Relaxed crystal structures

Li5V4N8 (P1), relaxed in PBEsol:
{"group": "P1", "cell": {"a": 5.502, "b": 6.53, "c": 5.108, "alpha": 91.52, "beta": 89.46, "gamma": 90.31}, "sites": [["V", "1a", 0.072, 0.128, 0], ["V", "1a", 0.9354, 0.8917, 0.4873], ["V", "1a", 0.5685, 0.3833, -0.0352], ["V", "1a", 0.4346, 0.6444, 0.465], ["Li", "1a", 0.0896, 0.6526, -0.0197], ["Li", "1a", 0.8927, 0.413, 0.3244], ["Li", "1a", 0.5839, 0.8846, -0.0472], ["Li", "1a", 0.4424, 0.1193, 0.4407], ["Li", "1a", 0.1725, 0.3636, 0.6424], ["N", "1a", 0.0677, 0.1248, 0.355], ["N", "1a", 0.9397, 0.9086, 0.841], ["N", "1a", 0.5366, 0.4092, 0.3153], ["N", "1a", 0.4373, 0.6021, 0.8138], ["N", "1a", 0.1124, 0.6668, 0.3951], ["N", "1a", 0.9006, 0.3554, 0.9227], ["N", "1a", 0.6242, 0.8598, 0.3851], ["N", "1a", 0.3814, 0.1654, 0.8741]]}
